Relaxed crystal structures

Ca35AuN12Te18 (P1), relaxed in r2SCAN+rVV10:
{"group": "P1", "cell": {"a": 12.026, "b": 11.893, "c": 13.038, "alpha": 88.86, "beta": 90.55, "gamma": 119.78}, "sites": [["Au", "1a", 0.0121, 0.1663, 0.3919], ["Ca", "1a", 0.9786, 0.8477, 0.6087], ["Ca", "1a", 0.8407, 0.8773, 0.3709], ["Ca", "1a", 0.16, 0.1489, 0.6128], ["Ca", "1a", 0.1455, 1.0035, 0.3733], ["Ca", "1a", 0.8604, 0.0305, 0.6121], ["Ca", "1a", 0.826, 0.3515, 0.4541], ["Ca", "1a", 0.1716, 0.6452, 0.5485], ["Ca", "1a", 0.5306, 0.1761, 0.4538], ["Ca", "1a", 0.465, 0.8275, 0.548], ["Ca", "1a", 0.6526, 0.4761, 0.4517], ["Ca", "1a", 0.3567, 0.5314, 0.5492], ["Ca", "1a", 0.6899, 0.4954, 0.713], ["Ca", "1a", 0.6442, 0.1716, 0.9534], ["Ca", "1a", 0.5083, 0.1982, 0.713], ["Ca", "1a", 0.825, 0.4692, 0.9517], ["Ca", "1a", 0.8039, 0.3125, 0.7166], ["Ca", "1a", 0.5297, 0.354, 0.9522], ["Ca", "1a", 0.4918, 0.6891, 0.7854], ["Ca", "1a", 0.8409, 0.9803, 0.878], ["Ca", "1a", 0.1966, 0.5075, 0.7883], ["Ca", "1a", 0.1359, 0.161, 0.8775], ["Ca", "1a", 0.3095, 0.804, 0.7848], ["Ca", "1a", 0.0214, 0.8628, 0.8715], ["Ca", "1a", 0.3568, 0.8233, 0.0477], ["Ca", "1a", 0.307, 0.4979, 0.2893], ["Ca", "1a", 0.1754, 0.5246, 0.0503], ["Ca", "1a", 0.4897, 0.7979, 0.2878], ["Ca", "1a", 0.4699, 0.6404, 0.0497], ["Ca", "1a", 0.1968, 0.6875, 0.2872], ["Ca", "1a", 0.164, 0.0122, 0.1059], ["Ca", "1a", 0.5094, 0.3119, 0.2166], ["Ca", "1a", 0.8591, 0.8281, 0.1077], ["Ca", "1a", 0.8035, 0.4916, 0.2152], ["Ca", "1a", 0.9821, 0.1309, 0.1247], ["Ca", "1a", 0.6885, 0.1924, 0.2166], ["N", "1a", -0.0004, -0.0221, 0.2356], ["N", "1a", -0.0006, 0.004, 0.7424], ["N", "1a", 0.0006, -0.0047, -0.0055], ["N", "1a", 0.0003, 0.0114, 0.4905], ["N", "1a", 0.67, 0.3355, 0.5846], ["N", "1a", 0.6683, 0.3324, 0.0838], ["N", "1a", 0.6708, 0.3339, 0.3333], ["N", "1a", 0.6661, 0.3331, 0.8339], ["N", "1a", 0.3333, 0.6648, 0.9183], ["N", "1a", 0.3303, 0.6642, 0.4178], ["N", "1a", 0.3319, 0.6676, 0.6682], ["N", "1a", 0.3312, 0.6609, 0.1681], ["Te", "1a", 0.0422, 0.3387, 0.5893], ["Te", "1a", 0.9615, 0.6717, 0.4125], ["Te", "1a", 0.669, 0.7134, 0.58], ["Te", "1a", 0.3505, 0.3013, 0.4233], ["Te", "1a", 0.2876, 0.9615, 0.5822], ["Te", "1a", 0.6924, 0.0355, 0.4189], ["Te", "1a", 0.707, 0.6659, 0.9134], ["Te", "1a", 0.6243, 0.0005, 0.7499], ["Te", "1a", 0.3334, 0.0399, 0.9125], ["Te", "1a", -0.0013, 0.6272, 0.7475], ["Te", "1a", 0.9582, 0.2912, 0.9215], ["Te", "1a", 0.3756, 0.3759, 0.7512], ["Te", "1a", 0.3739, -0.0006, 0.2481], ["Te", "1a", 0.2913, 0.3268, 0.0842], ["Te", "1a", 0.0025, 0.3509, 0.2662], ["Te", "1a", 0.6693, 0.9555, 0.0855], ["Te", "1a", 0.6273, 0.6257, 0.2485], ["Te", "1a", 0.0415, 0.6998, 0.0811]]}

Ca35PtN12Te18 (P1), relaxed in r2SCAN+rVV10:
{"group": "P1", "cell": {"a": 12.059, "b": 11.848, "c": 12.967, "alpha": 89.84, "beta": 90.14, "gamma": 119.76}, "sites": [["Pt", "1a", 0.0132, 0.1518, 0.384], ["Ca", "1a", 0.9788, 0.8474, 0.6101], ["Ca", "1a", 0.8354, 0.8784, 0.3774], ["Ca", "1a", 0.1619, 0.1475, 0.614], ["Ca", "1a", 0.1454, 1.0034, 0.3775], ["Ca", "1a", 0.8609, 0.0301, 0.614], ["Ca", "1a", 0.8232, 0.3525, 0.4516], ["Ca", "1a", 0.172, 0.6416, 0.5453], ["Ca", "1a", 0.529, 0.1767, 0.4532], ["Ca", "1a", 0.4642, 0.8279, 0.5488], ["Ca", "1a", 0.6523, 0.478, 0.4517], ["Ca", "1a", 0.3609, 0.5322, 0.5478], ["Ca", "1a", 0.6905, 0.4957, 0.7136], ["Ca", "1a", 0.644, 0.1721, 0.9528], ["Ca", "1a", 0.5078, 0.1974, 0.7135], ["Ca", "1a", 0.8258, 0.4704, 0.951], ["Ca", "1a", 0.802, 0.3098, 0.7124], ["Ca", "1a", 0.5318, 0.3566, 0.9528], ["Ca", "1a", 0.4912, 0.6895, 0.7867], ["Ca", "1a", 0.8416, 0.9799, 0.8801], ["Ca", "1a", 0.1976, 0.5062, 0.7864], ["Ca", "1a", 0.1365, 0.1605, 0.8801], ["Ca", "1a", 0.3073, 0.8031, 0.7852], ["Ca", "1a", 0.0209, 0.8615, 0.8769], ["Ca", "1a", 0.3556, 0.8249, 0.0485], ["Ca", "1a", 0.3036, 0.4963, 0.2895], ["Ca", "1a", 0.1737, 0.5255, 0.0498], ["Ca", "1a", 0.4885, 0.799, 0.288], ["Ca", "1a", 0.4685, 0.6409, 0.0499], ["Ca", "1a", 0.1965, 0.6888, 0.2869], ["Ca", "1a", 0.1639, 0.0237, 0.1132], ["Ca", "1a", 0.5099, 0.3133, 0.2162], ["Ca", "1a", 0.8616, 0.8395, 0.1168], ["Ca", "1a", 0.8035, 0.4929, 0.2143], ["Ca", "1a", 0.9806, 0.1414, 0.1266], ["Ca", "1a", 0.6883, 0.1926, 0.2168], ["N", "1a", -0.0003, 0.0142, 0.2572], ["N", "1a", 0, 0.0035, 0.7463], ["N", "1a", 0.0009, -0.0018, 0.0015], ["N", "1a", 0.0001, 0.01, 0.4933], ["N", "1a", 0.6699, 0.3359, 0.5843], ["N", "1a", 0.6689, 0.3336, 0.0828], ["N", "1a", 0.6703, 0.3354, 0.3323], ["N", "1a", 0.6668, 0.3333, 0.8329], ["N", "1a", 0.3313, 0.6644, 0.9172], ["N", "1a", 0.3304, 0.6642, 0.4176], ["N", "1a", 0.3297, 0.6644, 0.6674], ["N", "1a", 0.33, 0.662, 0.1677], ["Te", "1a", 0.0431, 0.3232, 0.5581], ["Te", "1a", 0.9612, 0.6727, 0.4122], ["Te", "1a", 0.6692, 0.7143, 0.5837], ["Te", "1a", 0.3536, 0.3026, 0.4229], ["Te", "1a", 0.2873, 0.9602, 0.5833], ["Te", "1a", 0.6891, 0.0363, 0.4212], ["Te", "1a", 0.7087, 0.6682, 0.9168], ["Te", "1a", 0.6234, -0.0008, 0.7513], ["Te", "1a", 0.3323, 0.0414, 0.9156], ["Te", "1a", -0.0014, 0.6232, 0.7451], ["Te", "1a", 0.9587, 0.2919, 0.9146], ["Te", "1a", 0.3754, 0.376, 0.7521], ["Te", "1a", 0.3724, 0.0008, 0.2484], ["Te", "1a", 0.2932, 0.3314, 0.0834], ["Te", "1a", 0.0017, 0.3529, 0.2666], ["Te", "1a", 0.6673, 0.9564, 0.0845], ["Te", "1a", 0.6275, 0.6282, 0.2491], ["Te", "1a", 0.0411, 0.7053, 0.0835]]}
